Relaxed point defects in AgLuO2 (R-3m)

Each is one defect in a periodic cell, named by the atoms that it adds and removes. Nearby atoms may have rearranged, and its site needn't be the most stable one. Unless it was free, the lattice is the bulk crystal's, which may come from another functional.

O in place of one Ag atom (Ag15Lu16O33, charge -2, atomic moments summing to 0.9 μB), relaxed in r2SCAN:
64
Lattice="6.7992 -3.9255 -6.2334 0 7.851 -6.2334 6.7992 3.9255 6.2334" pbc="T T T"
O 6.804 3.783 -10.432
Lu 5.151 2.945 -9.382
Lu 8.454 2.946 -9.379
Lu 6.801 -0.047 -9.239
Lu 3.379 5.848 -9.185
Lu 10.222 5.848 -9.185
O 5.156 4.899 -8.357
O 8.448 4.9 -8.354
O 6.802 1.922 -8.255
Ag 5.205 4.904 -6.298
Ag 8.393 4.905 -6.295
Ag 6.798 7.686 -6.338
Ag 6.798 1.924 -6.196
O 6.797 -1.329 -5.762
O 3.404 1.912 -4.201
O 10.197 1.912 -4.2
O 1.669 4.861 -4.155
O 5.13 4.867 -4.22
O 8.467 4.868 -4.217
O 11.931 4.86 -4.156
O 6.801 7.792 -4.249
O 4.824 -0.966 -4.148
O 8.774 -0.964 -4.147
O 6.799 1.923 -4.132
O 3.419 7.848 -4.116
O 10.184 7.845 -4.117
Lu 6.8 -1.978 -3.672
Lu 3.401 3.887 -3.188
Lu 10.199 3.887 -3.188
Lu 5.111 6.827 -3.15
Lu 5.08 0.922 -3.097
Lu 8.519 0.923 -3.097
Lu 6.798 3.877 -3.111
Lu 8.49 6.827 -3.149
O 6.799 -0.13 -2.191
O 1.775 2.91 -2.097
O 5.091 2.922 -2.065
O 8.508 2.922 -2.067
O 11.827 2.909 -2.097
O 3.425 5.834 -2.097
O 6.799 5.842 -2.065
O 10.181 5.834 -2.097
O 3.374 0.008 -1.979
O 10.226 0.007 -1.981
O 5.174 8.741 -2.033
O 8.431 8.74 -2.034
Ag 5.024 2.908 0.009
Ag 8.571 2.908 0.007
Ag 2.054 2.955 -0.011
Ag 11.541 2.953 -0.012
Ag 3.418 5.794 -0.031
Ag 10.178 5.795 -0.031
Ag 6.797 5.912 0.006
Ag 5.174 8.703 0.025
Ag 8.423 8.704 0.025
Ag 3.457 0.055 0.067
Ag 10.138 0.054 0.065
O 5.07 2.88 2.075
O 8.531 2.879 2.074
O 6.8 5.897 2.072
Lu 6.801 1.953 3.098
Lu 5.135 4.847 3.155
Lu 8.465 4.847 3.155
O 6.8 3.859 4.078

O in place of one Lu atom (Ag16Lu15O33, charge +1, atomic moments summing to 3.7 μB), loosely relaxed in r2SCAN:
64
Lattice="6.7992 -3.9255 -6.2334 0 7.851 -6.2334 6.7992 3.9255 6.2334" pbc="T T T"
O 6.829 3.947 -10.415
Lu 10.219 5.899 -9.315
O 6.82 1.99 -8.354
O 5.128 4.908 -8.349
O 8.506 4.906 -8.299
Ag 6.874 1.699 -6.356
Ag 4.851 5.126 -6.356
Ag 8.749 5.025 -6.283
Ag 6.822 -3.895 -6.216
Ag 5.1 -0.946 -6.25
Ag 8.489 -0.92 -6.228
Ag 1.767 4.885 -6.243
Ag 11.875 4.861 -6.221
Ag 3.5 7.826 -6.231
O 6.865 1.571 -4.396
O 4.784 5.161 -4.393
O 8.756 5.052 -4.306
O 5.109 -0.985 -4.203
O 8.549 -0.982 -4.173
O 3.379 1.953 -4.213
O 10.226 1.957 -4.187
O 1.704 4.911 -4.194
O 11.921 4.9 -4.18
O 3.431 7.897 -4.176
O 6.811 7.89 -4.182
O 10.205 7.874 -4.186
Lu 5.15 1.003 -3.221
Lu 3.446 3.953 -3.211
Lu 1.739 6.881 -3.15
Lu 11.901 6.872 -3.168
Lu 3.413 -1.958 -3.141
Lu 6.827 -1.936 -3.137
Lu 1.731 0.998 -3.056
Lu 8.497 1.038 -3.083
Lu 11.905 1.01 -3.052
Lu 0.013 3.932 -3.141
Lu 10.155 3.93 -3.117
Lu 5.158 6.843 -3.085
Lu 8.479 6.831 -3.12
Lu 6.828 9.803 -3.038
O 5.566 3.202 -2.583
O 3.445 -0.022 -2.059
O 6.784 0.02 -2.052
O 1.698 2.985 -2.053
O 11.937 2.982 -2.058
O 10.227 5.903 -2.056
O 8.557 8.845 -2.054
O 10.202 -0.005 -2.037
O 3.411 5.869 -2.048
O 5.094 8.834 -2.029
O 8.785 2.808 -1.905
O 6.828 6.186 -1.921
O 4.521 2.612 -1.746
Ag 6.802 0.043 0.002
Ag 10.123 0.012 0.007
Ag 3.417 5.879 0
Ag 10.195 5.902 -0.022
Ag 8.697 2.839 0.071
Ag 6.815 6.069 0.057
Ag 4.864 2.804 0.211
O 8.492 2.966 2.093
O 6.817 5.872 2.087
O 5.152 2.971 2.178
O 6.826 3.944 4.216

O in place of one Lu atom (Ag16Lu15O33, charge -1, atomic moments summing to 1.8 μB), loosely relaxed in r2SCAN:
64
Lattice="6.7992 -3.9255 -6.2334 0 7.851 -6.2334 6.7992 3.9255 6.2334" pbc="T T T"
O 6.832 3.943 -10.425
Lu 10.217 5.898 -9.286
O 6.828 1.995 -8.363
O 5.142 4.912 -8.364
O 8.491 4.9 -8.313
Ag 4.926 5.085 -6.353
Ag 5.12 -0.938 -6.252
Ag 6.876 1.739 -6.349
Ag 1.766 4.885 -6.252
Ag 8.669 4.993 -6.279
Ag 8.499 -0.905 -6.226
Ag 3.477 7.815 -6.226
O 6.872 1.585 -4.378
O 4.797 5.168 -4.384
O 8.743 5.045 -4.292
O 5.112 -0.977 -4.197
O 8.562 -0.982 -4.16
O 3.385 1.952 -4.203
O 10.237 1.956 -4.183
O 1.709 4.913 -4.196
O 11.928 4.906 -4.176
O 3.43 7.91 -4.161
O 6.809 7.891 -4.186
O 10.217 7.877 -4.181
Lu 6.832 -1.932 -3.156
Lu 5.159 1.021 -3.209
Lu 3.466 3.956 -3.213
Lu 1.745 6.88 -3.158
Lu 11.902 6.87 -3.163
Lu 3.417 -1.955 -3.147
Lu 1.742 1.004 -3.054
Lu 11.906 1.018 -3.056
Lu 8.497 1.054 -3.083
Lu 0.016 3.935 -3.142
Lu 10.143 3.938 -3.126
Lu 5.161 6.833 -3.085
Lu 8.482 6.816 -3.134
Lu 6.834 9.798 -3.049
O 5.535 3.19 -2.537
O 3.438 -0.033 -2.063
O 6.791 0.009 -2.056
O 1.689 2.99 -2.062
O 11.938 2.985 -2.069
O 3.408 5.872 -2.054
O 10.234 5.912 -2.066
O 8.56 8.844 -2.069
O 10.211 0.005 -2.039
O 5.108 8.84 -2.035
O 8.764 2.823 -1.928
O 6.832 6.186 -1.932
O 4.457 2.577 -1.729
Ag 0.038 0.018 0.008
Ag 6.797 0.006 -0.003
Ag 10.154 0.021 0.008
Ag 3.406 5.891 0
Ag 10.192 5.902 -0.021
Ag 5.089 8.793 0.013
Ag 8.655 2.871 0.063
Ag 6.829 6.04 0.057
Ag 4.805 2.787 0.226
O 8.49 2.973 2.099
O 6.824 5.868 2.096
O 5.15 2.97 2.186
O 6.828 3.941 4.207

O in place of one Lu atom (Ag16Lu15O33, charge -3), loosely relaxed in r2SCAN:
64
Lattice="6.7992 -3.9255 -6.2334 0 7.851 -6.2334 6.7992 3.9255 6.2334" pbc="T T T"
O 6.835 3.943 -10.422
Lu 10.218 5.899 -9.279
O 6.822 2.001 -8.383
O 5.146 4.906 -8.384
O 8.485 4.898 -8.315
Ag 6.851 1.793 -6.356
Ag 4.988 5.038 -6.357
Ag 8.587 4.959 -6.27
Ag 5.129 -0.924 -6.249
Ag 8.504 -0.943 -6.232
Ag 1.76 4.904 -6.25
Ag 3.433 7.836 -6.229
O 6.876 1.535 -4.386
O 4.78 5.188 -4.387
O 8.739 5.046 -4.278
O 5.11 -0.978 -4.192
O 8.572 -1.001 -4.157
O 3.379 1.95 -4.202
O 10.253 1.955 -4.181
O 1.709 4.916 -4.193
O 11.928 4.907 -4.178
O 3.418 7.923 -4.154
O 6.821 7.904 -4.182
O 10.214 7.876 -4.179
Lu 3.421 -1.95 -3.151
Lu 6.832 -1.922 -3.162
Lu 5.173 1.05 -3.19
Lu 0.023 3.937 -3.152
Lu 3.5 3.955 -3.202
Lu 1.752 6.876 -3.155
Lu 11.902 6.871 -3.171
Lu 1.747 1.008 -3.053
Lu 8.489 1.059 -3.112
Lu 10.133 3.935 -3.124
Lu 5.165 6.824 -3.111
Lu 8.475 6.808 -3.124
Lu 11.907 1.021 -3.042
Lu 6.839 9.801 -3.042
O 5.504 3.169 -2.546
O 3.422 -0.048 -2.071
O 6.801 0.003 -2.056
O 1.671 2.985 -2.073
O 11.947 2.991 -2.071
O 3.409 5.884 -2.058
O 10.242 5.912 -2.069
O 8.565 8.85 -2.072
O 10.213 0.005 -2.04
O 5.113 8.842 -2.041
O 8.788 2.806 -1.938
O 6.826 6.209 -1.936
O 4.399 2.55 -1.693
Ag 0.06 0.032 0.011
Ag 6.81 0.016 -0.002
Ag 10.17 0.022 0.008
Ag 3.421 5.885 -0.003
Ag 10.207 5.89 -0.02
Ag 5.107 8.794 0.008
Ag 8.616 2.911 0.056
Ag 6.827 6.009 0.058
Ag 4.837 2.8 0.247
O 8.485 2.975 2.104
O 6.818 5.86 2.104
O 5.16 2.978 2.211
O 6.833 3.944 4.21

O in place of one Lu atom (Ag16Lu15O33, charge -5), loosely relaxed in r2SCAN:
64
Lattice="6.7992 -3.9255 -6.2334 0 7.851 -6.2334 6.7992 3.9255 6.2334" pbc="T T T"
Ag 6.799 3.916 -12.443
O 6.801 3.894 -10.4
Lu 6.797 5.875 -9.325
O 6.796 1.906 -8.359
O 5.096 4.874 -8.385
O 8.5 4.878 -8.383
Ag 5.181 -0.987 -6.309
Ag 8.413 -0.988 -6.309
Ag 6.793 1.797 -6.302
Ag 1.83 4.847 -6.272
Ag 11.761 4.847 -6.273
Ag 4.951 5.01 -6.315
Ag 8.645 5.015 -6.315
Ag 3.397 7.688 -6.335
Ag 10.203 7.695 -6.341
Ag 6.798 7.786 -6.16
O 5.189 -0.985 -4.25
O 8.404 -0.983 -4.25
O 6.797 1.684 -4.291
O 4.791 5.124 -4.308
O 8.805 5.128 -4.309
O 3.341 7.781 -4.278
O 10.266 7.788 -4.287
O 3.385 1.901 -4.195
O 10.213 1.903 -4.196
O 1.686 4.86 -4.184
O 11.911 4.856 -4.186
O 6.796 7.802 -4.103
Lu 3.496 3.906 -3.18
Lu 10.098 3.906 -3.182
Lu 1.738 6.819 -3.163
Lu 11.857 6.818 -3.168
Lu 5.144 1.016 -3.111
Lu 8.453 1.021 -3.111
Lu 5.252 6.734 -2.848
Lu 8.336 6.732 -2.844
Lu 6.798 9.56 -2.753
O 3.416 -0.099 -2.177
O 10.181 -0.099 -2.181
O 6.796 5.355 -2.202
O 1.658 2.881 -2.131
O 11.939 2.883 -2.13
O 4.741 8.878 -2.123
O 8.852 8.874 -2.123
O 6.799 -0.036 -2.008
O 3.357 5.832 -2.03
O 10.237 5.831 -2.034
O 4.796 2.746 -1.95
O 8.798 2.748 -1.949
O 6.794 7.76 -1.386
Ag 6.796 5.538 -0.126
Ag 5.119 2.869 0.032
Ag 8.475 2.872 0.033
Ag 3.386 5.83 0.003
Ag 10.213 5.829 0.001
O 6.798 5.784 1.997
O 5.217 2.871 2.083
O 8.378 2.872 2.084
Lu 3.376 1.924 2.824
Lu 10.217 1.924 2.827
Lu 6.799 7.783 3.012
Lu 5.104 4.824 3.092
Lu 8.492 4.823 3.093
O 6.797 3.876 4.216

O in place of one Lu atom (Ag16Lu15O33, charge -2, atomic moments summing to 0.9 μB), loosely relaxed in r2SCAN:
64
Lattice="6.7992 -3.9255 -6.2334 0 7.851 -6.2334 6.7992 3.9255 6.2334" pbc="T T T"
O 6.835 3.943 -10.424
Lu 10.217 5.898 -9.277
O 6.824 1.996 -8.369
O 5.142 4.911 -8.373
O 8.486 4.899 -8.316
Ag 6.872 1.757 -6.351
Ag 4.944 5.066 -6.357
Ag 1.758 4.888 -6.251
Ag 8.605 4.964 -6.274
Ag 5.124 -0.928 -6.249
Ag 8.499 -0.908 -6.227
Ag 3.465 7.815 -6.224
O 6.877 1.559 -4.382
O 4.786 5.178 -4.39
O 8.743 5.046 -4.283
O 5.112 -0.978 -4.193
O 8.566 -0.992 -4.161
O 3.384 1.951 -4.2
O 10.246 1.953 -4.183
O 1.707 4.916 -4.193
O 11.93 4.907 -4.177
O 3.424 7.914 -4.157
O 6.813 7.897 -4.185
O 10.215 7.878 -4.177
Lu 6.832 -1.929 -3.158
Lu 5.168 1.03 -3.201
Lu 3.478 3.959 -3.211
Lu 1.746 6.879 -3.153
Lu 11.902 6.87 -3.172
Lu 1.744 1.004 -3.054
Lu 8.498 1.058 -3.091
Lu 0.017 3.934 -3.149
Lu 10.135 3.936 -3.127
Lu 5.166 6.828 -3.095
Lu 8.478 6.81 -3.131
Lu 11.904 1.019 -3.048
Lu 6.836 9.798 -3.048
O 5.52 3.186 -2.552
O 3.435 -0.037 -2.061
O 6.796 0.007 -2.056
O 1.686 2.991 -2.064
O 11.944 2.986 -2.07
O 3.409 5.876 -2.058
O 10.241 5.913 -2.067
O 8.56 8.848 -2.07
O 10.212 0.003 -2.041
O 5.11 8.839 -2.04
O 8.779 2.813 -1.934
O 6.829 6.197 -1.933
O 4.441 2.57 -1.716
Ag 0.061 0.026 0.009
Ag 6.798 0.015 -0.002
Ag 10.167 0.022 0.008
Ag 3.415 5.881 -0.002
Ag 10.201 5.893 -0.02
Ag 5.096 8.801 0.009
Ag 8.631 2.911 0.06
Ag 6.836 6.023 0.061
Ag 4.818 2.792 0.231
O 8.486 2.977 2.105
O 6.824 5.862 2.106
O 5.151 2.971 2.192
Lu 10.215 1.973 3.082
O 6.83 3.941 4.208

O in place of one Lu atom (Ag16Lu15O33, charge -4, atomic moments summing to 0.9 μB), loosely relaxed in r2SCAN:
64
Lattice="6.7992 -3.9255 -6.2334 0 7.851 -6.2334 6.7992 3.9255 6.2334" pbc="T T T"
O 6.8 3.893 -10.413
Lu 6.798 5.874 -9.348
O 6.796 1.917 -8.366
O 5.093 4.872 -8.38
O 8.503 4.875 -8.376
Ag 5.166 -0.985 -6.299
Ag 8.432 -0.985 -6.302
Ag 6.796 1.79 -6.311
Ag 1.798 4.906 -6.263
Ag 11.797 4.908 -6.264
Ag 4.967 4.989 -6.315
Ag 8.626 4.988 -6.312
Ag 3.437 7.716 -6.295
Ag 10.156 7.716 -6.295
Ag 6.798 7.8 -6.191
O 6.796 1.662 -4.303
O 4.802 5.096 -4.313
O 8.791 5.094 -4.31
O 5.155 -1.004 -4.239
O 8.44 -1.004 -4.241
O 3.386 1.906 -4.196
O 10.212 1.905 -4.196
O 1.685 4.866 -4.195
O 11.911 4.862 -4.197
O 3.404 7.785 -4.223
O 10.188 7.783 -4.223
O 6.797 7.82 -4.134
Lu 3.491 3.9 -3.164
Lu 10.105 3.898 -3.164
Lu 1.734 6.82 -3.164
Lu 11.862 6.818 -3.169
Lu 5.142 1.015 -3.119
Lu 8.452 1.015 -3.121
Lu 5.203 6.762 -2.948
Lu 8.391 6.761 -2.946
Lu 6.797 9.642 -2.885
O 6.796 5.371 -2.232
O 3.408 -0.088 -2.142
O 10.186 -0.087 -2.142
O 1.661 2.899 -2.127
O 11.937 2.9 -2.124
O 4.872 8.91 -2.094
O 8.723 8.91 -2.094
O 6.798 -0.047 -2.028
O 4.825 2.757 -1.959
O 8.772 2.755 -1.959
O 3.368 5.844 -2.038
O 10.229 5.841 -2.04
O 6.799 7.418 -1.405
Ag 6.797 5.464 -0.112
Ag 5.104 2.863 0.027
Ag 8.492 2.863 0.028
Ag 3.372 5.832 0
Ag 10.226 5.831 -0.002
Ag 6.799 11.753 0.01
O 6.797 5.784 2.009
O 5.202 2.888 2.077
O 8.39 2.888 2.077
Lu 3.384 1.932 2.91
Lu 10.21 1.931 2.908
Lu 6.799 7.789 3.014
Lu 5.096 4.846 3.105
Lu 8.5 4.846 3.103
O 6.798 3.885 4.201

Ag in place of one O atom (Ag17Lu16O31, charge +1), relaxed in r2SCAN:
64
Lattice="6.7992 -3.9255 -6.2334 0 7.851 -6.2334 6.7992 3.9255 6.2334" pbc="T T T"
Lu 3.377 5.902 -9.325
O 6.83 2.053 -8.38
O 8.443 4.837 -8.371
O 5.118 4.892 -8.295
Ag 6.812 2.037 -6.288
Ag 8.456 4.85 -6.28
Ag 0.843 7.278 -6.255
Ag 8.394 -1.062 -6.199
Ag 5.056 -0.704 -6.224
Ag 10.177 1.984 -6.234
Ag 5.109 4.892 -6.208
Ag 11.925 5.02 -6.207
Ag 9.996 7.763 -6.229
Ag 5.704 -3.221 -5.273
O 3.383 1.99 -4.156
O 6.78 1.984 -4.213
O 10.221 1.952 -4.174
O 1.727 4.843 -4.17
O 8.479 4.915 -4.207
O 3.462 7.867 -4.176
O 6.776 7.854 -4.156
O 5.101 -0.956 -4.14
O 8.442 -0.977 -4.123
O 5.072 4.922 -4.141
O 11.874 4.943 -4.132
O 10.177 7.844 -4.147
Lu 8.502 1.018 -3.17
Lu 10.174 3.907 -3.164
Lu 1.77 6.832 -3.208
Lu 10.187 -1.95 -3.13
Lu 5.079 1.03 -3.135
Lu 6.787 3.936 -3.122
Lu 13.587 3.93 -3.124
Lu 5.111 6.883 -3.062
Lu 8.452 6.866 -3.132
Lu 11.905 0.977 -3.022
Lu 3.396 3.915 -3.047
Lu 11.79 6.806 -2.967
Lu 6.801 -1.828 -2.925
O 3.411 0.015 -2.057
O 8.487 2.952 -2.081
O 3.356 5.922 -2.07
O 10.141 -0.002 -2.05
O 6.79 0.094 -2.028
O 1.668 2.94 -2.037
O 5.113 2.949 -2.041
O 11.873 2.996 -2.043
O 6.802 5.882 -2.042
O 10.132 5.86 -2.034
O 8.497 8.818 -2.049
O 5.086 8.863 -2.044
Ag 3.555 0.065 -0.002
Ag 6.783 0.076 0.03
Ag 8.496 2.943 -0.013
Ag 5.108 2.953 0.023
Ag 6.794 5.891 0.023
Ag 10.155 5.887 0.027
Ag 8.559 8.618 0.006
O 8.52 2.933 2.054
O 5.072 2.968 2.082
O 6.765 5.904 2.084
Lu 6.783 1.988 3.114
Lu 8.467 4.909 3.118
O 6.819 3.913 4.146

Ag in place of one O atom (Ag17Lu16O31, charge +3), loosely relaxed in r2SCAN:
64
Lattice="6.7992 -3.9255 -6.2334 0 7.851 -6.2334 6.7992 3.9255 6.2334" pbc="T T T"
O 6.799 2.054 -8.353
O 8.408 4.859 -8.36
O 5.119 4.897 -8.322
Ag 1.224 7.03 -6.586
Ag 6.793 2.048 -6.257
Ag 8.435 4.853 -6.265
Ag 8.345 -1.049 -6.193
Ag 4.981 -0.61 -6.207
Ag 10.205 1.979 -6.191
Ag 5.111 4.897 -6.219
Ag 11.873 4.999 -6.199
Ag 10.112 7.787 -6.206
O 5.121 -0.965 -4.152
O 6.771 1.979 -4.19
O 8.47 4.92 -4.198
O 8.398 -0.996 -4.133
O 3.352 1.973 -4.132
O 10.189 1.964 -4.148
O 1.707 4.905 -4.144
O 5.062 4.918 -4.148
O 11.865 4.994 -4.131
O 3.393 7.839 -4.147
O 10.226 7.826 -4.148
O 6.767 7.883 -4.137
Lu 10.165 -1.95 -3.117
Lu 5.068 1.034 -3.125
Lu 8.482 1.028 -3.131
Lu 11.861 0.996 -3.108
Lu 3.399 3.903 -3.059
Lu 6.78 3.938 -3.106
Lu 10.149 3.918 -3.146
Lu 13.566 3.943 -3.125
Lu 5.118 6.874 -3.073
Lu 8.443 6.871 -3.148
Lu 6.754 9.821 -3.101
Lu 1.828 6.792 -2.993
Lu 6.768 -1.775 -2.888
Lu 11.73 6.799 -2.89
O 8.48 2.957 -2.053
O 3.405 -0.004 -2.017
O 10.148 0 -2.033
O 6.775 0.108 -1.997
O 5.094 2.946 -2.033
O 1.646 2.954 -2.02
O 11.861 2.998 -2.031
O 3.418 5.875 -2.007
O 6.803 5.894 -2.041
O 10.095 5.856 -1.998
O 8.506 8.818 -2.019
O 5.058 8.854 -2.031
Ag 3.688 0.097 0.045
Ag 12.75 0.851 0.042
Ag 5.118 2.95 0.029
Ag 8.456 2.977 0.022
Ag 6.799 5.868 0.024
Ag 8.587 8.423 0.049
Ag 6.773 0.099 0.053
Ag 10.099 5.848 0.056
O 5.072 2.96 2.095
O 8.468 2.957 2.107
O 6.768 5.897 2.092
Lu 10.18 1.973 3.096
Lu 8.467 4.93 3.136
O 6.753 3.949 4.28

Ag in place of one O atom (Ag17Lu16O31, charge +2, atomic moments summing to 0.7 μB), relaxed in r2SCAN:
64
Lattice="6.7992 -3.9255 -6.2334 0 7.851 -6.2334 6.7992 3.9255 6.2334" pbc="T T T"
O 6.822 2.046 -8.365
O 8.444 4.85 -8.359
O 5.127 4.893 -8.308
Ag 6.806 2.04 -6.275
Ag 8.45 4.855 -6.27
Ag 0.861 7.265 -6.333
Ag 8.388 -1.061 -6.211
Ag 5.059 -0.66 -6.237
Ag 10.205 1.965 -6.213
Ag 5.122 4.887 -6.215
Ag 11.927 5.027 -6.216
Ag 9.97 7.743 -6.236
O 5.129 -0.988 -4.157
O 10.224 1.95 -4.162
O 3.377 1.977 -4.154
O 6.776 1.984 -4.208
O 1.723 4.885 -4.171
O 8.476 4.917 -4.204
O 3.425 7.846 -4.173
O 10.22 7.838 -4.16
O 6.781 7.864 -4.152
O 8.417 -0.998 -4.14
O 5.08 4.918 -4.148
O 11.881 4.979 -4.146
Lu 8.497 1.018 -3.178
Lu 10.172 3.911 -3.175
Lu 3.377 -1.947 -3.095
Lu 5.08 1.026 -3.142
Lu 3.403 3.907 -3.069
Lu 6.79 3.934 -3.106
Lu 1.811 6.808 -3.088
Lu 5.119 6.879 -3.078
Lu 8.456 6.865 -3.141
Lu 11.896 0.982 -3.024
Lu 6.804 -1.799 -2.883
Lu 11.772 6.797 -2.919
O 3.414 0.007 -2.052
O 10.129 -0.012 -2.054
O 8.498 2.947 -2.082
O 11.875 3.01 -2.053
O 6.789 0.109 -2.017
O 1.666 2.948 -2.045
O 5.104 2.938 -2.046
O 3.395 5.894 -2.04
O 6.809 5.892 -2.046
O 10.122 5.854 -2.024
O 8.504 8.818 -2.049
O 5.079 8.86 -2.05
Ag 3.555 0.047 0.007
Ag 6.786 0.087 0.037
Ag 8.495 2.947 -0.01
Ag 5.107 2.957 0.02
Ag 6.793 5.883 0.02
Ag 10.135 5.872 0.033
Ag 8.568 8.62 0.009
Ag 12.446 0.745 0.854
O 8.512 2.938 2.063
O 5.076 2.973 2.082
O 6.763 5.895 2.084
Lu 3.386 1.974 3.089
Lu 6.777 1.988 3.111
Lu 8.466 4.913 3.118
Lu 6.787 7.857 3.093
O 6.805 3.921 4.196

Ag in place of one Lu atom (Ag17Lu15O32, charge -2), loosely relaxed in r2SCAN:
64
Lattice="6.7992 -3.9255 -6.2334 0 7.851 -6.2334 6.7992 3.9255 6.2334" pbc="T T T"
O 6.8 3.924 -10.42
O 6.798 1.977 -8.333
O 5.112 4.894 -8.335
O 8.485 4.896 -8.333
Ag 6.795 1.865 -6.283
Ag 5.014 4.948 -6.286
Ag 8.584 4.952 -6.285
Ag 10.175 7.847 -6.238
O 6.799 1.731 -4.267
O 4.891 5.024 -4.273
O 8.71 5.027 -4.271
O 5.084 -0.996 -4.173
O 8.512 -0.997 -4.176
O 10.215 1.949 -4.18
O 3.381 1.952 -4.179
O 1.679 4.898 -4.174
O 11.915 4.897 -4.176
O 3.393 7.87 -4.178
O 6.796 7.871 -4.179
O 10.2 7.868 -4.176
Lu 6.798 -1.953 -3.145
Lu 1.707 0.982 -3.095
Lu 5.119 1.014 -3.119
Lu 8.479 1.013 -3.12
Lu 11.889 0.984 -3.093
Lu 3.44 3.926 -3.12
Ag 6.799 3.924 -3.105
Lu 10.158 3.921 -3.119
Lu 5.115 6.832 -3.124
Lu 8.477 6.834 -3.121
Lu 1.711 6.861 -3.146
Lu 11.887 6.861 -3.149
Lu 6.798 9.801 -3.09
O 3.394 -0.023 -2.067
O 6.799 -0.023 -2.059
O 10.201 -0.025 -2.066
O 1.679 2.947 -2.068
O 11.917 2.947 -2.064
O 3.382 5.897 -2.058
O 10.213 5.895 -2.061
O 5.082 8.84 -2.066
O 8.513 8.842 -2.064
O 4.884 2.819 -1.968
O 8.705 2.819 -1.969
O 6.795 6.118 -1.974
Ag 3.416 -0.005 -0.006
Ag 6.799 0 -0.003
Ag 5.014 2.891 0.045
Ag 8.579 2.891 0.045
Ag 1.707 2.96 -0.005
Ag 11.888 2.961 -0.002
Ag 3.399 5.887 -0.002
Ag 10.199 5.889 -0.004
Ag 6.798 5.979 0.042
Ag 5.083 8.806 -0.004
Ag 8.512 8.808 -0.002
O 5.112 2.949 2.093
O 8.483 2.949 2.092
O 6.798 5.87 2.091
Lu 3.398 1.959 3.112
Lu 10.197 1.96 3.112
Lu 6.796 7.849 3.112
O 6.797 3.923 4.185
Ag 6.798 3.924 6.232

Lu in place of one O atom (Ag16Lu17O31, charge +1), loosely relaxed in r2SCAN:
64
Lattice="6.7992 -3.9255 -6.2334 0 7.851 -6.2334 6.7992 3.9255 6.2334" pbc="T T T"
Lu 10.248 5.861 -9.258
Lu 6.826 -0.072 -9.215
Lu 3.414 5.862 -9.194
Lu 6.833 5.918 -9.245
O 6.821 2.056 -8.407
O 5.18 4.77 -8.313
O 8.479 4.786 -8.306
Ag 4.928 0.44 -6.448
Ag 7.001 2.142 -6.292
Ag 9.416 7.196 -6.292
Ag 10.175 1.998 -6.187
Ag 8.463 4.651 -6.226
Ag 5.148 4.767 -6.214
Ag 8.517 -1.073 -6.095
Ag 0.294 7.641 -5.801
O 10.401 8.076 -4.494
O 5.146 -1.275 -4.283
O 6.902 1.963 -4.199
O 8.545 4.822 -4.171
O 6.776 7.867 -4.216
O 3.288 2.008 -4.096
O 10.205 1.974 -4.122
O 1.714 4.799 -4.107
O 11.91 4.756 -4.065
O 5.109 4.864 -4.133
O 3.468 7.856 -4.147
O 8.546 -0.999 -4.032
Lu 5.083 0.952 -3.397
Lu 11.884 6.809 -3.251
Lu 1.814 6.781 -3.162
Lu 8.474 6.849 -3.244
Lu 6.819 3.872 -3.057
Lu 5.141 6.843 -3.101
Lu 1.701 0.934 -2.97
Lu 8.536 0.993 -3.034
Lu 3.429 3.862 -3.002
Lu 6.821 9.818 -3.034
Lu 10.205 3.871 -2.928
O 10.2 6.035 -2.225
O 3.531 -0.01 -2.067
O 6.725 -0.009 -2.105
O 5.143 2.799 -2.094
O 6.888 5.899 -2.078
O 8.473 2.913 -1.989
O 3.42 5.891 -2.027
O 8.525 8.726 -2.04
O 5.131 8.774 -1.979
O 10.308 0.048 -1.94
O 11.952 2.635 -1.874
O 1.715 2.924 -1.913
Ag 3.448 0.029 0.01
Ag 6.641 0.01 -0.037
Ag 5.065 2.761 -0.021
Ag 6.911 5.943 0.007
Ag 9.872 6.286 -0.017
Ag 8.446 8.791 0.05
Lu 11.542 1.538 0.142
Ag 9.095 3.384 0.123
Ag 5.158 8.731 0.09
O 5.101 2.834 2.055
O 6.87 5.89 2.082
O 8.537 2.91 2.214
Lu 5.159 4.834 2.974
O 6.746 3.904 4.248

Lu in place of one O atom (Ag16Lu17O31, charge +3), loosely relaxed in r2SCAN:
64
Lattice="6.7992 -3.9255 -6.2334 0 7.851 -6.2334 6.7992 3.9255 6.2334" pbc="T T T"
Lu 3.421 5.879 -9.278
Lu 6.853 -0.035 -9.225
Lu 10.255 5.863 -9.227
O 5.197 4.85 -8.394
O 6.829 2.058 -8.327
O 8.435 4.839 -8.326
Ag 5.193 0.216 -6.269
Ag 5.184 4.859 -6.275
Ag 9.186 7.205 -6.272
Ag 10.203 1.96 -6.2
Ag 7.001 2.173 -6.242
Ag 8.438 4.64 -6.242
Ag 0.359 7.655 -5.784
O 5.069 -1.213 -4.487
O 10.391 7.994 -4.49
O 3.373 1.946 -4.201
O 6.889 1.952 -4.177
O 8.558 4.838 -4.177
O 5.139 4.887 -4.179
O 6.795 7.889 -4.202
O 10.202 1.962 -4.119
O 1.695 4.846 -4.123
O 3.453 7.888 -4.124
O 8.612 -0.947 -4.049
O 11.929 4.791 -4.047
Lu 6.842 -1.923 -3.171
Lu 5.103 0.993 -3.202
Lu 11.888 6.813 -3.174
Lu 8.487 6.864 -3.21
Lu 3.439 3.889 -3.108
Lu 6.821 3.916 -3.076
Lu 1.825 6.8 -3.107
Lu 5.152 6.858 -3.105
Lu 1.699 0.96 -2.995
Lu 8.548 0.993 -3.018
Lu 10.215 3.878 -3.013
Lu 6.818 9.827 -2.99
O 6.738 -0.052 -2.111
O 3.495 -0.02 -2.06
O 5.131 2.862 -2.077
O 6.89 5.908 -2.076
O 10.212 5.971 -2.116
O 8.565 8.762 -2.065
O 1.765 2.933 -1.971
O 8.503 2.942 -1.959
O 3.44 5.866 -2.046
O 5.139 8.785 -1.968
O 10.372 0.142 -1.777
O 11.86 2.722 -1.774
Ag 3.429 0.035 0.028
Ag 6.545 0.035 -0.026
Lu 11.498 1.216 0.013
Ag 5.077 2.833 0.012
Ag 6.888 5.969 0.014
Ag 10.053 6.088 -0.028
Ag 8.477 8.785 0.026
Ag 1.82 2.907 0.1
Ag 8.485 2.948 0.094
Ag 5.191 8.73 0.102
O 5.1 2.88 2.1
O 8.518 2.934 2.145
O 6.856 5.923 2.103
Lu 5.168 4.866 2.971
O 6.755 3.954 4.271
